Relaxed point defects in Cu2SnMgSe4 (I-4)

Each is one defect in a periodic cell, named by the atoms that it adds and removes. Nearby atoms may have rearranged, and its site needn't be the most stable one. Unless it was free, the lattice is the bulk crystal's, which may come from another functional.

One interstitial H atom (Cu12HMg6Se24Sn6, charge +1), loosely relaxed in r2SCAN:
49
Lattice="2.8769 -8.6306 -5.7978 2.8769 8.6306 -5.7978 8.6306 -2.8769 5.7978" pbc="T T T"
Cu 5.775 -2.873 -8.673
Mg 8.623 -0.013 -8.696
Se 4.306 -1.572 -7.266
Se 10.06 -1.584 -7.263
Se 7.19 1.572 -7.277
Se 4.327 4.175 -7.272
Se 7.198 -4.182 -7.232
Sn 5.735 -5.758 -5.793
Cu 8.645 -2.873 -5.791
Sn 5.741 0.013 -5.832
Cu 2.917 2.925 -5.771
Cu 8.608 2.868 -5.821
Sn 5.743 5.75 -5.797
Se 4.162 -4.32 -4.35
Se 7.24 -1.502 -4.356
Se 9.972 1.445 -4.384
Se 7.304 -7.173 -4.305
Se 9.94 -4.291 -4.296
Se 13.078 -1.449 -4.339
Se 4.166 1.412 -4.342
Se 7.332 4.315 -4.347
Se 4.182 7.183 -4.336
Cu 8.957 -0.366 -3.254
Mg 5.672 2.952 -2.993
Cu 2.875 -5.764 -2.92
Cu 8.636 -5.747 -2.886
Mg 5.7 -2.917 -2.871
Mg 11.514 -2.842 -2.866
Cu 2.851 -0.007 -2.898
Cu 8.619 5.752 -2.9
H 8.01 0.699 -2.11
Se 10.077 -7.049 -1.466
Se 7.181 -4.46 -1.469
Se 4.291 -1.309 -1.466
Se 1.436 1.305 -1.469
Se 10.088 4.468 -1.483
Se 10.079 -1.278 -1.406
Se 6.987 1.469 -1.243
Sn 8.662 -8.654 -0.039
Cu 11.495 -5.74 -0.002
Sn 8.601 -2.895 0.003
Cu 0.016 0.003 -0.004
Cu 5.655 -0.078 0.089
Sn 8.739 2.987 0.112
Se 10.186 -4.311 1.459
Se 7.061 -1.451 1.484
Se 10.225 1.431 1.505
Mg 8.648 -5.765 2.901
Mg 8.623 -0.003 2.914

One interstitial H atom (Cu12HMg6Se24Sn6, charge -1), loosely relaxed in r2SCAN:
49
Lattice="2.8769 -8.6306 -5.7978 2.8769 8.6306 -5.7978 8.6306 -2.8769 5.7978" pbc="T T T"
Cu 5.757 -2.908 -8.765
Mg 8.634 -0.034 -8.699
Cu 5.761 2.853 -8.705
Se 7.168 -4.216 -7.293
Se 4.335 -1.602 -7.319
Se 7.204 1.544 -7.268
Se 4.311 4.152 -7.265
Se 9.959 -1.623 -7.155
Sn 5.674 -5.741 -5.828
Cu 2.923 -2.858 -5.831
Sn 5.753 -0.038 -5.823
Sn 11.502 -0.021 -5.8
Cu 8.534 -2.951 -5.74
Se 7.232 -7.162 -4.384
Se 9.942 -4.383 -4.361
Se 4.15 -4.307 -4.352
Se 13.089 -1.469 -4.358
Se 4.187 1.407 -4.364
Se 7.336 4.281 -4.365
Se 4.201 7.176 -4.377
Se 7.283 -1.463 -4.306
Se 9.939 1.417 -4.344
H 8.644 -8.748 -3.137
Cu 2.846 -0.041 -2.958
Cu 8.63 -5.799 -2.925
Mg 5.768 -2.959 -2.876
Mg 11.504 -2.913 -2.938
Cu 8.674 -0.069 -2.908
Mg 5.745 2.859 -2.939
Cu 8.525 5.679 -2.814
Se 7.242 -4.467 -1.502
Se 10.112 -1.391 -1.527
Se 4.312 -1.333 -1.514
Se 1.417 1.294 -1.529
Se 7.2 1.278 -1.533
Se 10.09 4.41 -1.509
Se 10.068 -7.013 -1.41
Cu 5.647 0.098 -0.154
Cu 5.814 -5.761 -0.058
Cu 11.489 -0.073 -0.056
Sn 8.631 2.843 -0.052
Sn 2.894 -2.902 -0.038
Sn 8.514 -2.763 0.146
Se 10.231 -4.373 1.408
Se 10.196 1.394 1.41
Se 6.619 -1.052 1.801
Mg 8.691 -5.774 2.834
Mg 8.615 0.066 2.93
Cu 8.626 -2.887 5.752

One interstitial H atom (Cu12HMg6Se24Sn6, atomic moments summing to 0.7 μB), loosely relaxed in r2SCAN:
49
Lattice="2.8769 -8.6306 -5.7978 2.8769 8.6306 -5.7978 8.6306 -2.8769 5.7978" pbc="T T T"
Cu 5.781 -2.885 -8.654
Mg 8.615 -0.004 -8.703
Se 4.311 -1.563 -7.281
Se 10.06 -1.571 -7.281
Se 7.185 1.563 -7.274
Se 4.327 4.178 -7.292
Se 7.225 -4.168 -7.217
Sn 5.756 -5.751 -5.805
Cu 8.662 -2.846 -5.805
Sn 5.73 0.007 -5.794
Cu 2.937 2.92 -5.802
Cu 8.591 2.854 -5.806
Sn 5.735 5.745 -5.799
Cu 2.883 8.62 -5.789
Se 4.168 -4.32 -4.358
Se 7.257 -1.523 -4.354
Se 9.971 1.44 -4.379
Se 7.31 -7.179 -4.307
Se 13.073 -1.458 -4.329
Se 4.131 1.428 -4.345
Se 7.32 4.314 -4.34
Se 4.178 7.175 -4.325
Se 9.861 -4.214 -4.244
Cu 8.955 -0.369 -3.249
Mg 5.65 2.944 -2.997
Cu 2.882 -5.767 -2.92
Cu 8.626 -5.742 -2.869
Mg 5.712 -2.924 -2.873
Mg 11.486 -2.844 -2.86
Cu 2.842 -0.001 -2.892
H 7.987 0.716 -2.134
Se 10.143 4.512 -1.55
Se 10.084 -7.058 -1.483
Se 4.279 -1.326 -1.477
Se 7.159 -4.469 -1.438
Se 10.078 -1.267 -1.402
Se 1.438 1.288 -1.429
Se 6.931 1.461 -1.3
Sn 8.668 -8.656 -0.041
Cu 11.508 -5.741 -0.026
Sn 8.599 -2.885 0.002
Cu 5.649 -0.075 0.064
Sn 8.77 2.998 0.169
Se 10.202 -4.313 1.436
Se 7.054 -1.431 1.467
Se 10.317 1.324 1.571
Mg 8.649 -5.744 2.888
Cu 5.742 -2.87 2.892
Mg 8.652 -0.027 2.915
